Relaxed structures from a DFT study of these cases:
- a C vacancy near the interface of SiO2 on the polar faces of 4H-SiC
- a C vacancy with 4 N in place of 4 Si beside it near the interface of SiO2 on the polar faces of 4H-SiC

They can include metastable forms and reference structures, such as a clean host or a free molecule. Learned potentials proposed many of the starting structures, and made any amorphous part.

A periodic cell (C90H8N4O63Si116, charge +1, net moment 3 μB), relaxed in r2SCAN:
281
Lattice="11.0972 0 0 -0.4268 11.089 0 -0.8096 0.6209 25.9901" pbc="T T T"
C 4.042 4.663 0.512
C 3.15 7.657 0.642
C 4.919 1.659 0.656
C 0.952 5.333 0.746
C 6.138 6.895 0.718
C 8.256 9.061 0.723
C 10.829 0.144 0.783
C 7.94 1.074 0.754
C 1.864 2.412 0.774
C 9.991 3.083 0.807
C 7.013 3.923 0.798
C 9.166 6.101 0.833
C 0.163 8.323 0.826
C 5.285 9.847 0.801
C 2.298 10.594 0.775
Si 3.609 2.926 1.23
Si 2.736 5.883 1.178
Si 5.716 5.163 1.303
Si 4.857 8.117 1.346
Si 7.013 10.354 1.284
Si 1.436 0.692 1.392
Si 6.575 2.206 1.36
Si 0.584 3.61 1.396
Si 8.718 4.351 1.406
Si 7.833 7.355 1.368
Si 1.877 8.851 1.357
Si 9.961 9.533 1.396
Si 4.015 11.074 1.372
Si 9.611 1.396 1.512
Si -0.244 6.618 1.453
C 2.732 5.874 3.147
C 3.599 2.928 3.171
C 5.706 5.147 3.213
C 4.858 8.109 3.238
C 7.01 10.346 3.214
C 1.442 0.701 3.281
C 6.57 2.184 3.255
C 0.598 3.638 3.285
C 8.714 4.39 3.287
C -0.241 6.604 3.313
C 7.853 7.354 3.259
C 1.885 8.838 3.255
C 9.976 9.555 3.286
C 4.014 11.07 3.26
C 9.574 1.418 3.354
Si 5.288 3.423 3.841
Si 2.322 4.154 3.824
Si 4.428 6.38 3.839
Si 6.149 0.462 3.878
Si 3.159 1.209 3.856
Si 0.179 1.925 3.939
Si 8.271 2.665 3.907
Si 10.426 4.876 3.91
Si 7.416 5.629 3.872
Si 1.479 7.104 3.87
Si 9.56 7.836 3.91
Si 6.57 8.609 3.861
Si 3.586 9.343 3.881
Si 0.595 10.057 3.9
Si 8.697 10.782 3.926
C 6.143 0.457 5.786
C 3.154 1.206 5.775
C 0.159 1.925 5.824
C 8.26 2.665 5.798
C 5.286 3.42 5.757
C 2.33 4.145 5.76
C 10.429 4.877 5.796
C 7.416 5.629 5.773
C 4.434 6.39 5.753
C 1.481 7.102 5.776
C 9.563 7.838 5.797
C 6.568 8.609 5.772
C 3.587 9.35 5.786
C 0.598 10.063 5.803
C 8.687 10.784 5.819
Si 3.604 2.909 6.333
Si 1.445 0.705 6.417
Si 9.527 1.424 6.423
Si 6.548 2.177 6.395
Si 0.622 3.649 6.399
Si 8.708 4.392 6.388
Si 5.699 5.156 6.374
Si 2.752 5.869 6.399
Si -0.233 6.611 6.395
Si 7.841 7.364 6.391
Si 4.865 8.122 6.403
Si 1.892 8.834 6.411
Si 9.983 9.562 6.428
Si 4.013 11.073 6.406
Si 6.979 10.319 6.454
N 3.722 2.784 8.246
C 1.453 0.732 8.317
C 9.478 1.43 8.304
C 6.333 2.156 8.325
C 0.688 3.634 8.283
C 8.709 4.365 8.259
C 5.672 5.145 8.265
C 2.767 5.804 8.299
C -0.22 6.614 8.269
C 7.831 7.366 8.268
C 4.855 8.16 8.305
C 1.924 8.847 8.299
C 9.988 9.573 8.312
C 6.957 10.338 8.383
C 4.023 11.281 8.351
C 4.859 1.688 8.514
Si 10.801 0.224 8.935
Si 10.031 3.12 8.87
Si 6.942 3.914 8.86
Si 1.042 5.37 8.93
Si 9.143 6.148 8.855
Si 6.124 6.89 8.93
Si 3.188 7.577 8.934
Si 0.198 8.347 8.945
Si 2.301 10.602 8.949
Si 7.736 0.994 9.032
Si 1.972 2.414 8.963
Si 4.035 4.548 8.958
Si 8.265 9.085 8.95
Si 5.236 9.903 9.031
N 7.063 4.146 10.551
C 10.047 3.123 10.717
C 9.175 6.159 10.699
N 2.1 10.519 10.683
C 1.045 5.362 10.824
C 6.11 6.834 10.815
C 3.189 7.551 10.808
C 0.235 8.338 10.822
C 8.277 9.064 10.833
C -0.676 11.336 10.809
C 2.086 2.511 10.889
C 3.96 4.411 10.888
C 7.816 1.004 10.996
C 5.254 9.88 10.991
Si 8.718 4.398 11.089
Si 1.511 0.695 11.367
Si 5.781 5.034 11.359
Si -0.242 6.607 11.409
Si 7.858 7.3 11.419
Si 2.016 8.884 11.446
Si 10.032 9.563 11.418
Si 9.595 1.468 11.505
N 3.42 3.059 11.542
Si 0.614 3.649 11.457
Si 2.755 5.825 11.454
Si 4.832 8.068 11.537
Si 7.027 10.309 11.522
C 6.878 1.767 11.847
C 4.154 10.109 11.957
C 8.719 4.303 12.808
C 3.564 2.896 13.12
C 1.505 0.625 13.19
C 5.849 5.01 13.208
C 6.689 2.051 13.283
C 2.796 5.825 13.341
C -0.277 6.516 13.304
C 7.908 7.238 13.311
C 1.885 8.768 13.302
C 10.033 9.545 13.283
C 4.125 10.833 13.253
C 0.572 3.607 13.381
C 7.062 10.225 13.383
C 9.625 1.436 13.462
C 4.94 7.971 13.469
Si 3.222 1.072 13.732
Si 5.354 3.313 13.74
Si 10.195 4.774 13.828
Si 7.644 5.401 13.8
Si 8.389 2.857 13.9
Si 4.575 6.209 13.91
Si 1.429 7.042 13.896
Si 9.609 7.795 13.864
Si 0.643 10.011 13.874
Si 6.207 0.356 13.963
Si 0.282 1.853 13.976
Si 2.258 4.157 13.987
Si 6.681 8.474 14.017
Si 8.763 10.756 13.967
Si 3.555 9.116 14.065
C 8.742 4.394 15.143
H 1.301 7.103 15.347
O 3.085 1.03 15.387
O 5.381 3.416 15.396
O 4.822 5.991 15.521
O 9.572 7.934 15.492
O 0.763 10.222 15.503
O 0.566 1.657 15.62
O 2.024 4.405 15.613
O 7.024 8.534 15.643
O 8.772 10.507 15.596
O 5.567 11.451 15.568
O 3.332 8.854 15.681
Si 1.697 0.549 16.145
H 8.742 4.44 16.228
Si 8.526 8.993 16.16
Si 5.18 4.675 16.413
Si 6.206 0.692 17.131
H 10.442 1.663 17.079
Si 2.435 5.014 17.074
O 2.514 6.629 17.095
Si 3.097 8.148 17.14
O 7.448 1.722 17.276
O 3.895 4.373 17.345
O 6.319 4.996 17.509
O 4.877 1.417 17.73
O 8.817 8.945 17.719
O 1.419 11.465 17.742
O 4.558 8.119 17.815
O 10.019 1.422 17.913
O 6.072 10.356 17.86
O 2.065 8.991 18.063
Si 8.623 2.088 18.338
O 1.532 4.477 18.303
O 8.791 3.711 18.446
O 9.003 6.433 18.645
Si 5.615 9.004 18.643
Si 8.451 7.937 18.926
Si 1.529 10.28 18.893
O 6.836 8.011 19.011
Si 5.913 4.928 19.126
Si 4.561 2.142 19.155
O 3.001 2.524 19.334
O 5.487 3.409 19.439
Si 8.739 5.018 19.411
H 4.876 5.887 19.49
O 0.09 10.067 19.596
O 8.163 1.43 19.746
Si 1.889 3.639 19.663
O 7.245 5.173 20.01
O 4.929 9.472 20.017
O 2.562 10.579 20.126
O 0.527 2.943 20.198
O 5.015 1.074 20.268
O 9.131 8.526 20.253
O 9.796 4.815 20.609
Si 4.1 10.684 20.667
Si -0.965 9.686 20.77
O 2.415 4.625 20.87
Si 8.66 1.131 21.251
Si -0.524 3.56 21.284
O 9.239 10.945 21.266
O 9.518 2.431 21.727
O 1.045 6.683 21.756
O -0.174 9.043 22.035
O 7.342 0.9 22.191
Si 1.634 5.226 22.168
O 4.52 10.626 22.234
O 0.389 4.199 22.486
Si 0.206 7.652 22.745
Si 5.611 11.515 23.059
O 9.965 6.837 23.215
O 2.515 5.482 23.508
O 5.192 1.567 23.807
O 1.15 7.931 24.043
O 8.812 4.506 24.125
O 9.738 2.072 24.342
O 4.153 3.727 24.256
O 5.059 6.03 24.324
O 3.926 8.229 24.29
O 6.668 8.276 24.303
O 6.151 10.687 24.33
O 2.607 1.627 24.387
O 2.364 10.153 24.354
O 8.698 10.406 24.356
O -0.019 11.285 24.351
Si 9.58 5.922 24.484
Si 3.67 5.195 24.608
Si 4.077 2.222 24.749
Si 5.305 7.549 24.835
Si 2.426 8.596 24.775
Si 7.304 9.702 24.854
Si 1.481 11.361 24.917
Si 9.612 11.665 24.903
Si 8.772 3.164 25.063
O 7.414 2.185 25.347
O -0.108 5.695 25.307
O 8.547 6.813 25.376
H 0.966 3.042 25.669
H 6.235 4.531 25.693
H -0.669 8.897 25.72
H 4.445 10.479 25.697

A periodic cell (C90H8N4O63Si116, charge +2), relaxed in r2SCAN:
281
Lattice="11.0972 0 0 -0.4268 11.089 0 -0.8096 0.6209 25.9901" pbc="T T T"
C 4.043 4.658 0.515
C 3.151 7.651 0.643
C 4.918 1.654 0.656
C 0.953 5.328 0.746
C 6.139 6.89 0.72
C 8.257 9.055 0.723
C 10.83 0.138 0.784
C 7.941 1.069 0.753
C 1.865 2.407 0.775
C 9.992 3.077 0.808
C 7.013 3.917 0.8
C 9.167 6.095 0.833
C 0.164 8.316 0.827
C 5.285 9.841 0.801
C 2.298 10.588 0.775
Si 3.609 2.921 1.228
Si 2.737 5.878 1.175
Si 5.717 5.158 1.301
Si 4.858 8.111 1.343
Si 7.014 10.348 1.279
Si 1.437 0.686 1.389
Si 6.575 2.2 1.357
Si 0.585 3.605 1.394
Si 8.719 4.345 1.404
Si 7.834 7.349 1.366
Si 1.878 8.845 1.354
Si 9.962 9.527 1.393
Si 4.014 11.069 1.369
Si 9.613 1.39 1.508
Si -0.243 6.612 1.452
C 2.732 5.869 3.149
C 3.599 2.922 3.175
C 5.706 5.141 3.216
C 4.857 8.102 3.24
C 7.01 10.34 3.214
C 1.443 0.695 3.282
C 6.57 2.178 3.256
C 0.598 3.633 3.287
C 8.714 4.384 3.289
C -0.24 6.598 3.315
C 7.853 7.347 3.26
C 1.884 8.832 3.256
C 9.976 9.549 3.286
C 4.012 11.064 3.26
C 9.574 1.413 3.355
Si 5.288 3.417 3.837
Si 2.322 4.149 3.822
Si 4.428 6.374 3.837
Si 6.148 0.455 3.871
Si 3.159 1.204 3.852
Si 0.18 1.919 3.936
Si 8.272 2.659 3.901
Si 10.426 4.869 3.908
Si 7.416 5.623 3.87
Si 1.479 7.097 3.867
Si 9.56 7.83 3.905
Si 6.57 8.602 3.854
Si 3.585 9.337 3.877
Si 0.595 10.052 3.895
Si 8.698 10.775 3.918
C 6.14 0.447 5.785
C 3.153 1.2 5.779
C 0.16 1.919 5.826
C 8.259 2.659 5.799
C 5.287 3.414 5.761
C 2.331 4.139 5.764
C 10.427 4.87 5.8
C 7.416 5.623 5.777
C 4.434 6.383 5.758
C 1.48 7.095 5.778
C 9.563 7.832 5.797
C 6.567 8.601 5.771
C 3.585 9.344 5.787
C 0.598 10.058 5.804
C 8.688 10.779 5.817
Si 3.605 2.902 6.333
Si 1.446 0.699 6.414
Si 9.528 1.418 6.412
Si 6.543 2.165 6.378
Si 0.622 3.644 6.396
Si 8.705 4.386 6.385
Si 5.7 5.149 6.373
Si 2.751 5.863 6.396
Si -0.235 6.604 6.389
Si 7.841 7.358 6.385
Si 4.863 8.116 6.397
Si 1.89 8.827 6.405
Si 9.984 9.556 6.42
Si 6.98 10.309 6.438
Si 4.01 11.069 6.4
C 1.453 0.727 8.322
C 9.477 1.426 8.303
C 6.309 2.137 8.32
N 3.725 2.779 8.26
C 0.686 3.627 8.285
C 8.703 4.358 8.268
C 5.674 5.135 8.277
C 2.766 5.799 8.304
C -0.224 6.607 8.269
C 7.829 7.364 8.269
C 4.853 8.156 8.307
C 1.92 8.841 8.3
C 9.986 9.57 8.311
C 6.957 10.33 8.378
C 4.025 11.286 8.359
C 4.87 1.681 8.506
Si 9.139 6.143 8.849
Si 10.803 0.218 8.928
Si 10.03 3.117 8.864
Si 6.94 3.898 8.863
Si 1.04 5.365 8.927
Si 6.122 6.885 8.922
Si 3.184 7.574 8.93
Si 0.191 8.339 8.932
Si 8.265 9.083 8.938
Si 7.726 0.994 8.97
Si 1.977 2.41 8.962
Si 4.03 4.538 8.959
Si 5.232 9.902 9.015
Si 2.301 10.594 8.95
N 7.047 4.082 10.579
C 10.04 3.116 10.716
C 9.158 6.153 10.698
N 2.093 10.5 10.69
C 1.038 5.359 10.825
C 6.108 6.824 10.812
C 3.18 7.563 10.813
C 0.212 8.323 10.816
C 8.278 9.076 10.831
C -0.678 11.33 10.809
C 2.082 2.508 10.893
C 3.949 4.411 10.892
C 7.778 1.058 11.011
C 5.264 9.881 10.991
Si 8.712 4.39 11.088
Si 1.518 0.691 11.367
Si 5.769 5.024 11.355
Si -0.256 6.593 11.409
Si 7.849 7.297 11.421
Si 1.959 8.861 11.425
Si 10.031 9.561 11.42
Si 9.624 1.471 11.517
Si 0.614 3.644 11.457
Si 2.748 5.826 11.457
Si 4.832 8.057 11.534
Si 7.025 10.28 11.531
N 3.391 3.078 11.555
C 6.908 1.748 11.844
C 4.211 10.169 11.961
C 8.718 4.299 12.811
C 3.544 2.904 13.121
C 1.504 0.626 13.191
C 6.671 2.074 13.188
C 5.844 5.01 13.203
C 2.79 5.83 13.346
C -0.283 6.516 13.306
C 7.903 7.237 13.312
C 1.884 8.774 13.284
C 10.032 9.543 13.283
C 4.127 10.844 13.266
C 0.563 3.608 13.382
C 7.062 10.231 13.381
C 9.625 1.432 13.46
C 4.937 7.975 13.463
Si 3.212 1.083 13.743
Si 5.315 3.328 13.728
Si 10.195 4.778 13.831
Si 7.637 5.399 13.801
Si 8.419 2.86 13.913
Si 4.568 6.211 13.913
Si 1.426 7.048 13.898
Si 9.605 7.795 13.869
Si 0.644 10.014 13.876
Si 6.203 0.341 13.967
Si 0.29 1.856 13.983
Si 2.242 4.167 13.999
Si 6.678 8.467 14.025
Si 8.772 10.751 13.974
Si 3.548 9.113 14.062
C 8.728 4.393 15.149
H 1.294 7.128 15.348
O 3.086 1.026 15.392
O 5.392 3.409 15.375
O 4.836 5.986 15.515
O 9.564 7.934 15.493
O 0.761 10.222 15.501
O 6.051 0.467 15.554
O 0.57 1.658 15.621
O 1.996 4.421 15.616
O 7.022 8.544 15.643
O 8.77 10.509 15.596
O 3.325 8.862 15.671
Si 1.696 0.545 16.156
H 8.724 4.43 16.235
Si 8.527 8.997 16.172
Si 5.184 4.665 16.41
Si 6.23 0.735 17.146
H 10.478 1.718 17.123
Si 2.432 5.022 17.079
O 2.528 6.636 17.08
Si 3.097 8.158 17.142
O 7.472 1.756 17.294
O 3.888 4.36 17.319
O 6.324 4.979 17.501
O 4.892 1.447 17.73
O 8.83 8.958 17.723
O 1.418 11.465 17.748
O 4.564 8.142 17.797
O 6.076 10.372 17.82
O 10.036 1.433 17.931
O 2.061 8.996 18.058
O 1.534 4.495 18.31
Si 8.647 2.111 18.364
O 8.819 3.732 18.456
Si 5.623 9.026 18.626
O 9.013 6.453 18.655
Si 8.455 7.954 18.935
Si 1.528 10.279 18.904
O 6.839 8.028 18.987
Si 5.918 4.941 19.124
Si 4.555 2.161 19.162
O 2.992 2.533 19.325
Si 8.751 5.038 19.425
O 5.473 3.432 19.451
H 4.884 5.914 19.459
O 0.089 10.067 19.602
Si 1.887 3.651 19.672
O 8.171 1.444 19.759
O 7.249 5.188 20.004
O 4.943 9.502 19.996
O 2.567 10.578 20.128
O 0.52 2.962 20.201
O 5.009 1.089 20.269
O 9.116 8.552 20.265
O 9.798 4.837 20.63
Si 4.105 10.695 20.668
Si -0.965 9.699 20.785
O 2.422 4.632 20.875
Si 8.667 1.145 21.268
Si -0.522 3.577 21.299
O 9.254 10.966 21.279
O 9.516 2.451 21.738
O 1.049 6.69 21.758
O -0.175 9.045 22.043
O 7.346 0.905 22.199
Si 1.641 5.236 22.174
O 4.53 10.627 22.23
O 0.399 4.207 22.497
Si 0.206 7.653 22.749
Si 5.615 11.515 23.064
O 9.966 6.835 23.216
O 2.523 5.495 23.511
O 5.192 1.564 23.809
O 1.147 7.93 24.049
O 8.815 4.501 24.126
O 9.74 2.065 24.342
O 4.145 3.722 24.254
O 5.068 6.021 24.33
O 3.928 8.219 24.291
O 6.67 8.27 24.304
O 6.152 10.683 24.334
O 2.604 1.622 24.387
O 2.371 10.148 24.355
O 8.7 10.399 24.357
O -0.018 11.275 24.352
Si 9.582 5.918 24.483
Si 3.674 5.193 24.609
Si 4.075 2.218 24.748
Si 5.308 7.543 24.834
Si 2.429 8.59 24.774
Si 7.306 9.695 24.853
Si 1.482 11.354 24.915
Si 9.613 11.658 24.901
Si 8.773 3.158 25.061
O 7.415 2.18 25.348
O -0.107 5.688 25.308
O 8.55 6.808 25.378
H 0.967 3.037 25.67
H 6.235 4.526 25.695
H -0.668 8.889 25.721
H 4.444 10.472 25.698

A periodic cell (C90H8N4O63Si116, charge +2), relaxed in r2SCAN:
281
Lattice="11.0972 0 0 -0.4268 11.089 0 -0.8096 0.6209 25.9901" pbc="T T T"
C 4.058 4.65 0.516
C 3.167 7.646 0.64
C 4.936 1.647 0.659
C 0.97 5.319 0.748
C 6.155 6.88 0.719
C 8.277 9.045 0.719
C 10.85 0.132 0.783
C 7.959 1.061 0.756
C 1.882 2.4 0.78
C 10.009 3.069 0.806
C 7.031 3.911 0.798
C 9.185 6.087 0.834
C 0.182 8.308 0.828
C 5.303 9.834 0.802
C 2.315 10.582 0.777
Si 3.626 2.914 1.235
Si 2.753 5.873 1.176
Si 5.733 5.148 1.304
Si 4.875 8.103 1.342
Si 7.035 10.339 1.276
Si 1.457 0.68 1.395
Si 6.593 2.196 1.359
Si 0.6 3.596 1.397
Si 8.736 4.338 1.404
Si 7.851 7.34 1.364
Si 1.895 8.839 1.354
Si 9.982 9.52 1.392
Si 4.031 11.063 1.372
Si 9.633 1.383 1.51
Si -0.225 6.604 1.454
C 2.748 5.867 3.147
C 3.614 2.92 3.179
C 5.723 5.13 3.22
C 4.877 8.093 3.238
C 7.036 10.328 3.207
C 1.468 0.69 3.29
C 6.59 2.174 3.257
C 0.613 3.625 3.289
C 8.733 4.377 3.288
C -0.221 6.591 3.318
C 7.873 7.337 3.26
C 1.904 8.829 3.256
C 10.001 9.542 3.288
C 4.033 11.06 3.263
C 9.6 1.405 3.358
Si 2.334 4.151 3.827
Si 4.446 6.364 3.838
Si 6.177 0.446 3.856
Si 3.184 1.207 3.868
Si 0.207 1.912 3.946
Si 8.296 2.651 3.902
Si 5.299 3.405 3.854
Si 10.442 4.862 3.91
Si 7.432 5.612 3.87
Si 1.498 7.098 3.869
Si 9.58 7.823 3.904
Si 6.59 8.592 3.85
Si 3.607 9.33 3.876
Si 0.621 10.049 3.901
Si 8.722 10.768 3.916
C 2.333 4.154 5.747
C 6.186 0.432 5.753
C 3.188 1.21 5.797
C 0.198 1.908 5.847
C 8.292 2.645 5.796
C 5.292 3.394 5.782
C 10.437 4.867 5.806
C 7.432 5.607 5.779
C 4.452 6.37 5.76
C 1.495 7.108 5.783
C 9.582 7.827 5.797
C 6.59 8.587 5.768
C 3.614 9.338 5.783
C 0.627 10.058 5.818
C 8.72 10.768 5.816
Si 1.501 0.691 6.437
Si 9.563 1.404 6.415
Si 6.575 2.142 6.368
Si 3.588 2.931 6.406
Si 0.637 3.647 6.399
Si 8.718 4.37 6.389
Si 5.714 5.123 6.378
Si 2.759 5.871 6.397
Si -0.216 6.603 6.385
Si 7.861 7.342 6.378
Si 4.885 8.099 6.391
Si 1.923 8.837 6.419
Si 10.012 9.55 6.418
Si 7.012 10.294 6.427
Si 4.064 11.067 6.371
N 3.467 3.026 8.213
C 9.549 1.395 8.316
C 6.434 2.042 8.288
C 0.643 3.638 8.311
C 8.7 4.333 8.279
C 5.678 5.079 8.28
C 2.757 5.86 8.311
C -0.213 6.609 8.269
C 7.851 7.336 8.263
C 4.883 8.11 8.305
C 1.961 8.874 8.331
C 10.024 9.559 8.314
C 4.18 11.219 8.283
C 1.556 0.717 8.385
C 7.014 10.289 8.367
Si 9.151 6.121 8.842
C 5.334 1.264 8.876
Si 1.975 2.466 8.907
Si 10.03 3.107 8.87
Si 6.948 3.832 8.877
Si 3.976 4.554 8.92
Si 1.046 5.375 8.918
Si 6.144 6.834 8.905
Si 3.196 7.582 8.939
Si 0.223 8.339 8.919
Si 8.299 9.053 8.926
Si -0.638 11.286 8.933
Si 7.831 0.925 9.007
Si 5.301 9.83 9.017
Si 2.487 10.6 9.002
N 7.049 4.043 10.592
C 10.069 3.087 10.73
C 9.166 6.132 10.694
C 1.05 5.338 10.826
C 6.126 6.795 10.794
C 3.191 7.531 10.841
C 0.199 8.311 10.807
C 8.254 9.074 10.825
C -0.57 11.301 10.815
N 2.061 2.52 10.884
C 3.949 4.388 10.866
C 2.574 10.516 10.937
C 7.836 1.012 10.993
C 5.136 9.83 10.969
Si 8.715 4.368 11.087
Si 5.77 5.005 11.34
Si 1.611 0.676 11.418
Si -0.258 6.571 11.409
Si 7.856 7.282 11.41
Si 1.917 8.774 11.448
Si 10.023 9.555 11.422
Si 9.661 1.432 11.529
Si 0.604 3.657 11.475
Si 2.753 5.808 11.47
Si 4.877 8.018 11.509
Si 6.932 10.256 11.517
C 3.287 3.214 11.622
N 3.965 10.622 11.629
C 6.884 1.705 11.793
C 8.715 4.292 12.808
C 6.661 2.059 13.129
C 3.531 2.907 13.091
C 1.478 0.671 13.223
C 5.836 5.007 13.19
C 4.001 10.855 13.158
C -0.287 6.509 13.304
C 7.897 7.231 13.301
C 1.871 8.749 13.305
C 10.02 9.543 13.28
C 0.566 3.599 13.382
C 2.786 5.83 13.356
C 4.926 7.985 13.435
C 7.025 10.218 13.369
C 9.613 1.425 13.474
Si 5.31 3.321 13.717
Si 3.191 1.108 13.764
Si 10.182 4.775 13.833
Si 7.63 5.395 13.792
Si 8.393 2.852 13.903
Si 4.565 6.218 13.904
Si 1.415 7.035 13.921
Si 9.596 7.789 13.863
Si 0.634 10.021 13.874
Si 5.688 11.398 13.871
Si 0.261 1.86 14.014
Si 2.233 4.181 14.009
Si 6.663 8.463 14.012
Si 3.546 9.13 14.043
Si 8.737 10.747 13.966
C 8.726 4.392 15.144
O 3.071 1.034 15.411
O 5.403 3.415 15.363
H 1.261 7.095 15.369
O 5.945 0.474 15.464
O 4.844 5.998 15.502
O 9.559 7.928 15.485
O 0.746 10.235 15.498
O 0.553 1.673 15.648
O 1.974 4.416 15.621
O 7.013 8.52 15.63
O 8.739 10.496 15.585
O 3.336 8.878 15.656
Si 1.679 0.553 16.17
H 8.721 4.432 16.229
Si 8.513 8.983 16.163
Si 5.189 4.675 16.395
Si 6.186 0.714 17.064
H 10.453 1.708 17.116
Si 2.43 5.026 17.077
O 2.526 6.638 17.056
Si 3.096 8.16 17.122
O 7.44 1.721 17.233
O 3.889 4.362 17.295
O 6.322 4.997 17.487
O 4.868 1.418 17.701
O 8.831 8.945 17.711
O 6.05 10.346 17.723
O 4.556 8.12 17.787
O 1.402 11.462 17.758
O 9.995 1.408 17.91
O 2.059 8.996 18.036
Si 8.599 2.08 18.329
O 1.54 4.508 18.314
O 8.771 3.703 18.43
O 8.997 6.427 18.625
Si 5.623 9.023 18.584
Si 8.452 7.932 18.916
Si 1.525 10.266 18.902
O 6.837 8.025 18.956
Si 4.554 2.146 19.131
Si 5.913 4.932 19.109
O 2.996 2.534 19.296
O 5.488 3.41 19.398
Si 8.735 5.013 19.399
H 4.868 5.888 19.458
O 0.088 10.041 19.596
O 8.133 1.413 19.727
Si 1.892 3.645 19.666
O 7.24 5.18 19.994
O 4.966 9.526 19.953
O 2.57 10.557 20.12
O 0.527 2.945 20.181
O 9.119 8.515 20.249
O 4.997 1.092 20.255
O 9.796 4.81 20.59
Si 4.111 10.693 20.65
Si -0.972 9.671 20.773
O 2.427 4.613 20.878
Si 8.652 1.123 21.235
O 9.235 10.939 21.244
Si -0.526 3.555 21.272
O 9.51 2.426 21.697
O 1.058 6.674 21.758
O -0.181 9.028 22.034
O 7.342 0.892 22.181
Si 1.64 5.215 22.174
O 4.538 10.612 22.21
O 0.387 4.19 22.475
Si 0.217 7.642 22.747
Si 5.62 11.498 23.056
O 9.98 6.822 23.217
O 2.519 5.462 23.515
O 5.196 1.543 23.806
O 1.164 7.929 24.039
O 8.828 4.493 24.126
O 9.752 2.057 24.334
O 4.172 3.713 24.256
O 5.069 6.017 24.322
O 3.944 8.22 24.289
O 6.686 8.257 24.303
O 6.165 10.666 24.32
O -0.003 11.269 24.35
O 2.615 1.621 24.391
O 2.386 10.147 24.354
O 8.714 10.393 24.353
Si 9.597 5.907 24.486
Si 3.683 5.179 24.609
Si 4.09 2.209 24.75
Si 5.321 7.534 24.833
Si 2.444 8.588 24.771
Si 7.321 9.685 24.848
Si 1.497 11.351 24.917
Si 9.629 11.651 24.899
Si 8.788 3.149 25.06
O 7.431 2.17 25.349
O -0.091 5.68 25.309
O 8.567 6.801 25.379
H 0.985 3.029 25.675
H 6.251 4.522 25.693
H -0.649 8.88 25.721
H 4.46 10.468 25.698
